Relaxed structures: Pmc21 AlInN2(100) [wurtzite (11-20)] on Fm-3m AgCl(100)

1 cell of AlInN2(100) on 2 of AgCl(100), with [010] along [001]; the film is strained by +2.5% and −4.5% in the plane and +1.3% along its normal. The learned potential PET-MAD placed the film on the substrate, for up to three pairs of terminations. DFT then relaxed up to 6 Å on each side of the interface, with the rest of the substrate held and the rest of the film rigid, and the same atoms of each slab alone.

The interface (16 Ag, 12 Al, 16 Cl, 12 In and 24 N atoms), relaxed in r2SCAN+rVV10:
80
Lattice="3.8906 3.8906 0 -3.8906 3.8906 0 0 0 53.76" pbc="T T F"
Cl 0.009 0.025 7.136
Cl 0.009 3.916 7.136
Ag -1.936 1.965 7.346
Ag 1.954 1.965 7.346
Ag -3.868 3.911 9.915
Ag 0.022 3.911 9.915
Cl -1.923 1.969 10.044
Cl 1.968 1.969 10.044
Cl 0 0 12.764
Ag -1.945 1.945 12.764
Ag 1.945 1.945 12.764
Cl 0 3.891 12.764
Ag 0 0 15.515
Cl -1.945 1.945 15.515
Cl 1.945 1.945 15.515
Ag 0 3.891 15.515
Cl 0 0 18.266
Ag -1.945 1.945 18.266
Ag 1.945 1.945 18.266
Cl 0 3.891 18.266
Ag 0 0 21.017
Cl -1.945 1.945 21.017
Cl 1.945 1.945 21.017
Ag 0 3.891 21.017
Cl -0.012 3.792 23.69
Cl 0.043 7.733 23.694
Ag -1.864 5.78 23.911
Ag 1.94 5.689 23.983
Ag 3.274 3.941 26.18
Ag -0.021 4.506 26.17
Cl 1.226 2.025 26.543
Cl -2.022 2.687 26.577
N 2.839 4.025 28.385
N -0.139 4.935 28.381
Al 1.621 5.367 28.573
Al -1.482 6.154 28.567
In -0.209 3.547 29.991
In -3.553 4.092 29.993
N 1.371 2.046 30.103
N -2.053 2.512 30.109
N 2.928 4 31.705
N -0.12 4.849 31.703
Al 1.666 5.42 31.739
Al -1.543 6.11 31.739
N 1.396 2.048 33.383
N -2.043 2.468 33.383
In -0.202 3.544 33.384
In -3.538 4.073 33.383
N 2.917 3.99 35.048
N -0.123 4.867 35.049
Al 1.671 5.421 35.048
Al -1.555 6.109 35.048
N 1.396 2.048 36.712
N -2.043 2.468 36.713
In -0.202 3.544 36.714
In -3.538 4.073 36.713
N 2.917 3.99 38.378
N -0.123 4.867 38.379
Al 1.671 5.421 38.378
Al -1.555 6.109 38.378
N 1.396 2.048 40.042
N -2.043 2.468 40.043
In -0.202 3.544 40.043
In -3.538 4.073 40.042
N 2.917 3.99 41.707
N -0.123 4.867 41.708
Al 1.671 5.421 41.708
Al -1.555 6.109 41.707
N 1.395 2.049 43.36
N -2.058 2.477 43.359
In -0.209 3.542 43.364
In -3.549 4.084 43.365
Al 1.651 5.444 45.043
Al -1.565 6.121 45.04
N 2.9 4.011 45.059
N -0.133 4.87 45.059
N 1.358 2.073 46.637
N -2.085 2.522 46.638
In -0.208 3.411 46.599
In -3.423 4.088 46.598

The strained slab of Pmc21 AlInN2(100) [wurtzite (11-20)] alone (12 Al, 12 In and 24 N atoms), relaxed in r2SCAN+rVV10:
48
Lattice="3.8906 3.8906 0 -3.8906 3.8906 0 0 0 32" pbc="T T F"
N 2.882 4.021 6.846
N -0.152 4.878 6.846
Al 1.585 5.214 7.146
Al -1.344 6.176 7.147
In -0.234 3.514 8.482
In -3.534 4.102 8.482
N 1.39 2.048 8.597
N -2.068 2.478 8.598
N 2.943 3.987 10.207
N -0.12 4.822 10.206
Al 1.667 5.395 10.246
Al -1.531 6.097 10.248
N 1.402 2.029 11.887
N -2.037 2.449 11.888
In -0.196 3.524 11.889
In -3.532 4.054 11.887
N 2.923 3.97 13.552
N -0.117 4.847 13.553
Al 1.677 5.401 13.553
Al -1.549 6.09 13.552
N 1.402 2.029 15.217
N -2.037 2.449 15.217
In -0.196 3.524 15.218
In -3.532 4.054 15.217
N 2.923 3.97 16.882
N -0.117 4.847 16.883
Al 1.677 5.401 16.882
Al -1.549 6.09 16.882
N 1.402 2.029 18.547
N -2.037 2.449 18.547
In -0.196 3.524 18.548
In -3.532 4.054 18.547
N 2.923 3.97 20.212
N -0.117 4.847 20.212
Al 1.677 5.401 20.212
Al -1.549 6.09 20.212
N 1.401 2.03 21.865
N -2.052 2.457 21.864
In -0.203 3.523 21.869
In -3.542 4.065 21.87
Al 1.657 5.425 23.547
Al -1.559 6.101 23.545
N 2.906 3.992 23.563
N -0.127 4.851 23.563
N 1.364 2.054 25.141
N -2.079 2.503 25.143
In -0.202 3.391 25.103
In -3.417 4.069 25.102

The interface (16 Ag, 12 Al, 16 Cl, 12 In and 24 N atoms), relaxed in r2SCAN+rVV10:
80
Lattice="3.8906 3.8906 0 -3.8906 3.8906 0 0 0 53.76" pbc="T T F"
Cl 0.009 0.025 6.734
Cl 0.009 3.916 6.734
Ag -1.936 1.965 6.944
Ag 1.954 1.965 6.944
Ag -3.868 3.911 9.514
Ag 0.022 3.911 9.514
Cl -1.923 1.969 9.643
Cl 1.968 1.969 9.643
Cl 0 0 12.363
Ag -1.945 1.945 12.363
Ag 1.945 1.945 12.363
Cl 0 3.891 12.363
Ag 0 0 15.113
Cl -1.945 1.945 15.113
Cl 1.945 1.945 15.113
Ag 0 3.891 15.113
Cl 0 0 17.865
Ag -1.945 1.945 17.865
Ag 1.945 1.945 17.865
Cl 0 3.891 17.865
Ag 0 0 20.616
Cl -1.945 1.945 20.616
Cl 1.945 1.945 20.616
Ag 0 3.891 20.616
Ag 1.945 1.96 23.294
Ag 1.873 5.784 23.301
Cl -0.004 0.022 23.41
Cl -0.068 3.843 23.418
Cl 2.007 2.111 26.013
Cl 1.728 5.748 26.029
Ag -0.298 3.295 26.964
Ag -3.332 4.183 26.983
In 1.836 5.365 28.636
In -1.519 5.897 28.634
N 3.321 3.869 28.805
N -0.025 4.412 28.806
N 1.032 1.942 30.296
N -1.989 2.814 30.296
Al -0.203 3.383 30.352
Al -3.431 4.048 30.352
N 3.423 3.871 32.013
N -0.024 4.306 32.015
In 1.828 5.37 31.979
In -1.521 5.902 31.976
N 1.06 1.921 33.655
N -1.98 2.798 33.656
Al -0.186 3.353 33.655
Al -3.412 4.041 33.655
N 3.43 3.871 35.319
N -0.009 4.29 35.32
In 1.832 5.366 35.321
In -1.504 5.896 35.319
N 1.06 1.921 36.984
N -1.98 2.798 36.985
Al -0.186 3.353 36.985
Al -3.412 4.041 36.984
N 3.43 3.871 38.649
N -0.009 4.29 38.649
In -1.504 5.896 38.649
In 1.832 5.366 38.65
N 1.06 1.921 40.314
N -1.98 2.798 40.315
Al -0.186 3.353 40.314
Al -3.412 4.041 40.314
N 3.43 3.871 41.978
N -0.009 4.29 41.979
In 1.832 5.366 41.98
In -1.504 5.896 41.979
Al -0.194 3.346 43.616
Al -3.394 4.047 43.614
N 1.082 1.936 43.657
N -1.983 2.772 43.659
N 3.41 3.89 45.267
N -0.042 4.328 45.264
In 1.787 5.359 45.383
In -1.51 5.952 45.382
Al -0.283 3.172 46.706
Al -3.211 4.136 46.706
N 1.012 1.98 47.009
N -2.019 2.839 47.008

The strained slab of Pmc21 AlInN2(100) [wurtzite (11-20)] alone (12 Al, 12 In and 24 N atoms), relaxed in r2SCAN+rVV10:
48
Lattice="3.8906 3.8906 0 -3.8906 3.8906 0 0 0 32" pbc="T T F"
N 3.379 3.886 6.858
N -0.047 4.351 6.859
In 1.828 5.252 6.876
In -1.413 5.901 6.873
N 1.029 1.942 8.431
N -1.995 2.811 8.431
Al -0.21 3.382 8.452
Al -3.435 4.05 8.452
N 3.423 3.871 10.14
N -0.028 4.301 10.142
In 1.825 5.368 10.121
In -1.524 5.9 10.118
N 1.054 1.923 11.788
N -1.986 2.8 11.789
Al -0.192 3.354 11.789
Al -3.418 4.042 11.788
N 3.424 3.872 13.453
N -0.015 4.292 13.453
In 1.826 5.367 13.454
In -1.51 5.897 13.453
N 1.054 1.923 15.118
N -1.986 2.8 15.119
Al -0.192 3.354 15.118
Al -3.418 4.042 15.118
N 3.424 3.872 16.782
N -0.015 4.292 16.783
In 1.826 5.367 16.784
In -1.51 5.897 16.783
N 1.054 1.923 18.448
N -1.986 2.8 18.448
Al -0.192 3.354 18.448
Al -3.418 4.042 18.448
N 3.424 3.872 20.112
N -0.015 4.292 20.113
In 1.826 5.367 20.113
In -1.51 5.897 20.112
Al -0.2 3.348 21.75
Al -3.4 4.048 21.747
N 1.076 1.938 21.791
N -1.989 2.773 21.792
N 3.404 3.891 23.4
N -0.048 4.329 23.398
In 1.781 5.361 23.517
In -1.516 5.954 23.515
Al -0.29 3.173 24.84
Al -3.217 4.137 24.839
N 1.006 1.982 25.143
N -2.025 2.84 25.142
